Relaxed structures from a DFT study of Si on Al's site next to Sr on La's site in LaAlO3 (R-3c)

They can include metastable forms, forms that only their symmetry keeps from distorting, and reference structures, such as a clean host or a free molecule. Many lattices were held, and may come from another functional. Learned potentials proposed many of the starting structures, and made any amorphous part.

A supercell with the defect (15 Al, 15 La, 48 O, 1 Si and 1 Sr atoms), relaxed in HSE06:
80
Lattice="0 -6.1994 8.7408 -5.3688 3.0997 8.7408 -5.3688 -3.0997 -8.7408" pbc="T T T"
La -5.388 -3.084 -5.458
Al -2.685 -1.549 -4.366
O -5.348 -4.54 -3.433
O -4.117 -2.146 -3.266
O -6.803 -2.278 -3.139
Al -5.366 -3.097 -2.187
O -3.928 -3.925 -1.24
La -5.386 -6.194 -1.082
O -6.619 -4.029 -1.105
La -8.037 -1.562 -1.094
La -2.704 -1.537 -1.084
O -5.385 -1.657 -0.941
Si -0.006 0 0.008
O -5.318 -7.735 0.911
O -8.04 -2.987 0.944
O -2.667 -2.99 0.944
O -1.331 -0.626 1.047
O -4.119 -5.282 1.092
La -5.368 -3.102 1.096
O -6.809 -0.614 1.106
O -6.769 -5.363 1.221
O -4.111 -0.753 1.223
O -9.533 -0.701 1.171
Al -5.376 -6.197 2.192
Al -8.043 -1.557 2.188
Al -2.684 -1.546 2.183
O -3.936 -7.012 3.135
O -6.618 -2.369 3.138
O -1.255 -2.365 3.136
O -6.601 -7.116 3.299
La -8.051 -4.677 3.262
La -2.684 -4.65 3.287
O -9.307 -2.489 3.252
O -3.931 -2.488 3.27
La -5.339 0.008 3.262
O -5.379 -4.747 3.424
O -8.094 -0.108 3.415
O -2.683 -0.109 3.42
Al -10.734 -3.097 4.371
Al -5.368 -3.095 4.369
O -8.053 -6.09 5.341
O -2.641 -6.089 5.333
O -5.351 -1.439 5.309
La -5.376 -6.188 5.463
O -6.799 -3.706 5.474
O -1.418 -3.723 5.487
La -2.686 -1.554 5.472
La -8.048 -1.548 5.456
O -4.115 0.935 5.486
O -9.486 -3.828 5.618
O -4.117 -3.827 5.593
O -6.803 0.819 5.619
Al -5.368 -0.004 6.548
Al -8.049 -4.638 6.554
Al -2.694 -4.638 6.567
O -6.65 -5.484 7.514
O -3.944 -0.793 7.519
O -3.956 -5.592 7.605
O -1.187 -5.508 7.567
O -6.605 -0.928 7.65
O -9.377 -5.622 7.692
O -2.697 -3.171 7.743
La -5.344 -3.109 7.665
O -8.067 -3.216 7.801
O -5.379 1.526 7.831
Al -5.361 -6.194 8.745
Al -8.05 -1.552 8.74
Al -2.681 -1.561 8.742
O -5.4 -4.545 9.686
La -8.031 -4.639 9.843
Sr -2.695 -4.64 9.837
O -4.119 -2.149 9.844
La -5.375 -0.007 9.84
O -6.803 -2.27 9.983
Al -5.359 -3.106 10.927
O -3.97 -3.901 11.936
O -6.63 -4.045 12.015
O -5.391 -1.645 12.164
Al -2.686 -4.645 13.101
La -5.359 -3.103 14.177

A supercell with the defect (15 Al, 15 La, 48 O, 1 Si and 1 Sr atoms), relaxed in PBEsol:
80
Lattice="0 -6.1994 8.7408 -5.3688 3.0997 8.7408 -5.3688 -3.0997 -8.7408" pbc="T T T"
La -5.387 -3.085 -5.455
Al -2.685 -1.549 -4.367
O -5.328 -4.534 -3.441
O -4.122 -2.126 -3.258
O -6.807 -2.285 -3.138
Al -5.365 -3.096 -2.187
O -3.922 -3.917 -1.242
La -5.383 -6.192 -1.086
O -6.615 -4.047 -1.113
La -8.035 -1.563 -1.096
La -2.706 -1.54 -1.087
O -5.403 -1.663 -0.932
Si -0.006 0 0.007
O -5.306 -7.722 0.903
O -8.023 -2.98 0.934
O -2.651 -2.986 0.936
O -4.124 -5.265 1.097
La -5.37 -3.101 1.099
O -6.809 -0.597 1.117
O -1.336 -0.612 1.061
O -6.775 -5.365 1.224
O -4.114 -0.756 1.223
O -9.53 -0.703 1.174
Al -5.376 -6.2 2.189
Al -8.046 -1.555 2.186
Al -2.682 -1.545 2.181
O -3.93 -7.006 3.132
O -6.618 -2.364 3.14
O -1.253 -2.361 3.138
O -9.307 -2.508 3.24
O -6.596 -7.133 3.293
La -8.051 -4.676 3.262
La -2.686 -4.649 3.286
O -3.931 -2.503 3.26
La -5.338 0.005 3.262
O -5.395 -4.752 3.43
O -8.115 -0.114 3.426
O -2.699 -0.115 3.429
Al -10.734 -3.098 4.37
Al -5.368 -3.096 4.369
O -8.037 -6.086 5.333
O -2.622 -6.084 5.322
O -5.333 -1.434 5.302
La -5.377 -6.185 5.462
O -6.799 -3.691 5.485
O -1.418 -3.705 5.496
La -2.687 -1.555 5.473
La -8.046 -1.549 5.457
O -4.119 0.952 5.492
O -9.487 -3.832 5.615
O -4.117 -3.834 5.592
O -6.809 0.813 5.621
Al -8.052 -4.64 6.556
Al -2.69 -4.641 6.567
Al -5.368 -0.002 6.55
O -6.648 -5.482 7.515
O -3.938 -0.788 7.517
O -3.954 -5.611 7.595
O -1.188 -5.504 7.56
O -6.601 -0.947 7.643
O -9.372 -5.635 7.679
La -5.342 -3.11 7.661
O -8.084 -3.219 7.808
O -2.714 -3.178 7.753
O -5.393 1.515 7.837
Al -5.362 -6.194 8.745
Al -8.05 -1.552 8.74
Al -2.681 -1.56 8.742
O -5.386 -4.537 9.675
La -8.028 -4.637 9.843
Sr -2.697 -4.639 9.837
La -5.377 -0.006 9.841
O -4.123 -2.13 9.852
O -6.809 -2.276 9.985
Al -5.36 -3.106 10.926
O -3.965 -3.896 11.932
O -6.624 -4.065 12.006
O -5.41 -1.652 12.171
Al -2.686 -4.646 13.102
La -5.36 -3.103 14.175

A supercell with the defect (15 Al, 15 La, 48 O, 1 Si and 1 Sr atoms), relaxed in RPBE:
80
Lattice="0 -6.1994 8.7408 -5.3688 3.0997 8.7408 -5.3688 -3.0997 -8.7408" pbc="T T T"
La -5.387 -3.085 -5.455
Al -2.685 -1.549 -4.367
O -5.331 -4.541 -3.431
O -4.118 -2.137 -3.26
O -6.802 -2.288 -3.145
Al -5.365 -3.097 -2.187
O -3.927 -3.914 -1.235
La -5.384 -6.191 -1.085
O -6.619 -4.037 -1.111
La -8.035 -1.563 -1.096
La -2.705 -1.54 -1.086
O -5.401 -1.657 -0.94
Si -0.007 0.001 0.007
O -5.311 -7.725 0.911
O -8.027 -2.985 0.942
O -2.652 -2.991 0.944
O -4.119 -5.273 1.097
La -5.369 -3.101 1.098
O -6.806 -0.605 1.115
O -1.335 -0.618 1.06
O -6.773 -5.37 1.218
O -4.109 -0.757 1.217
O -9.526 -0.705 1.169
Al -5.377 -6.2 2.189
Al -8.046 -1.554 2.187
Al -2.682 -1.544 2.181
O -3.936 -7.006 3.138
O -6.621 -2.362 3.146
O -1.256 -2.358 3.144
O -9.311 -2.497 3.244
O -6.602 -7.127 3.291
La -8.05 -4.675 3.263
La -2.686 -4.649 3.285
O -3.934 -2.496 3.262
La -5.34 0.005 3.262
O -5.394 -4.747 3.423
O -8.11 -0.108 3.418
O -2.699 -0.109 3.42
Al -10.734 -3.098 4.371
Al -5.368 -3.096 4.369
O -8.037 -6.092 5.34
O -2.627 -6.09 5.33
O -5.335 -1.439 5.31
La -5.376 -6.186 5.462
O -6.796 -3.699 5.483
O -1.415 -3.715 5.494
La -2.687 -1.555 5.471
La -8.046 -1.549 5.457
O -4.115 0.944 5.491
O -9.483 -3.836 5.608
O -4.113 -3.836 5.587
O -6.804 0.812 5.614
Al -8.052 -4.64 6.556
Al -2.69 -4.641 6.568
Al -5.368 -0.002 6.55
O -6.651 -5.477 7.521
O -3.943 -0.787 7.524
O -3.955 -5.601 7.6
O -1.194 -5.501 7.566
O -6.606 -0.937 7.644
O -9.374 -5.625 7.68
O -2.71 -3.175 7.749
La -5.343 -3.11 7.662
O -8.083 -3.214 7.8
O -5.392 1.519 7.829
Al -5.361 -6.194 8.745
Al -8.05 -1.552 8.74
Al -2.681 -1.561 8.742
O -5.383 -4.544 9.684
La -8.029 -4.638 9.842
Sr -2.697 -4.639 9.838
O -4.118 -2.141 9.85
La -5.375 -0.008 9.841
O -6.804 -2.278 9.977
Al -5.359 -3.107 10.926
O -3.967 -3.895 11.936
O -6.629 -4.055 12.007
O -5.407 -1.645 12.163
Al -2.686 -4.646 13.101
La -5.361 -3.103 14.176

A supercell with the defect (15 Al, 15 La, 48 O, 1 Si and 1 Sr atoms), relaxed in r2SCAN:
80
Lattice="0 -6.1994 8.7408 -5.3688 3.0997 8.7408 -5.3688 -3.0997 -8.7408" pbc="T T T"
La -5.387 -3.085 -5.453
Al -2.685 -1.549 -4.367
O -5.328 -4.568 -3.393
O -4.1 -2.172 -3.264
O -6.785 -2.306 -3.178
Al -5.366 -3.097 -2.186
O -3.946 -3.895 -1.198
La -5.385 -6.19 -1.085
O -6.637 -4.005 -1.107
La -8.035 -1.562 -1.096
La -2.706 -1.539 -1.085
O -5.404 -1.63 -0.977
Si -0.009 0.002 0.008
O -5.309 -7.75 0.945
O -8.023 -3.01 0.979
O -2.646 -3.015 0.98
O -4.102 -5.304 1.097
La -5.369 -3.101 1.097
O -9.514 -0.724 1.138
O -6.793 -0.638 1.108
O -1.322 -0.645 1.055
O -6.755 -5.387 1.185
O -4.095 -0.777 1.186
Al -5.379 -6.199 2.189
Al -8.045 -1.554 2.189
Al -2.684 -1.543 2.183
O -3.954 -6.989 3.171
O -6.636 -2.341 3.178
O -1.27 -2.337 3.175
O -6.619 -7.096 3.293
La -8.051 -4.675 3.263
La -2.686 -4.65 3.284
O -9.325 -2.463 3.25
O -3.95 -2.465 3.266
La -5.341 0.008 3.262
O -5.399 -4.722 3.388
O -8.109 -0.082 3.381
O -2.705 -0.086 3.389
Al -10.734 -3.098 4.371
Al -5.368 -3.096 4.369
O -5.33 -1.466 5.347
O -8.032 -6.117 5.376
O -2.627 -6.116 5.365
La -5.374 -6.189 5.462
O -6.781 -3.73 5.478
O -1.401 -3.748 5.489
La -2.686 -1.554 5.469
La -8.046 -1.549 5.458
O -4.099 0.913 5.489
O -9.468 -3.857 5.576
O -4.098 -3.856 5.555
O -6.785 0.794 5.579
Al -5.367 -0.003 6.55
Al -8.05 -4.64 6.555
Al -2.691 -4.642 6.567
O -3.968 -5.569 7.607
O -6.664 -5.455 7.553
O -1.206 -5.483 7.596
O -6.625 -0.905 7.644
O -3.96 -0.769 7.557
O -9.39 -5.596 7.686
O -2.714 -3.152 7.715
La -5.344 -3.11 7.664
O -8.09 -3.189 7.764
O -5.397 1.545 7.797
Al -5.36 -6.193 8.746
Al -8.05 -1.551 8.74
Al -2.681 -1.561 8.743
O -5.379 -4.57 9.722
La -8.029 -4.638 9.841
Sr -2.696 -4.639 9.838
O -4.103 -2.172 9.846
La -5.373 -0.011 9.842
O -6.787 -2.298 9.942
Al -5.358 -3.107 10.925
O -6.645 -4.019 12.011
O -3.982 -3.877 11.966
O -5.409 -1.62 12.127
Al -2.685 -4.646 13.1
La -5.361 -3.102 14.177
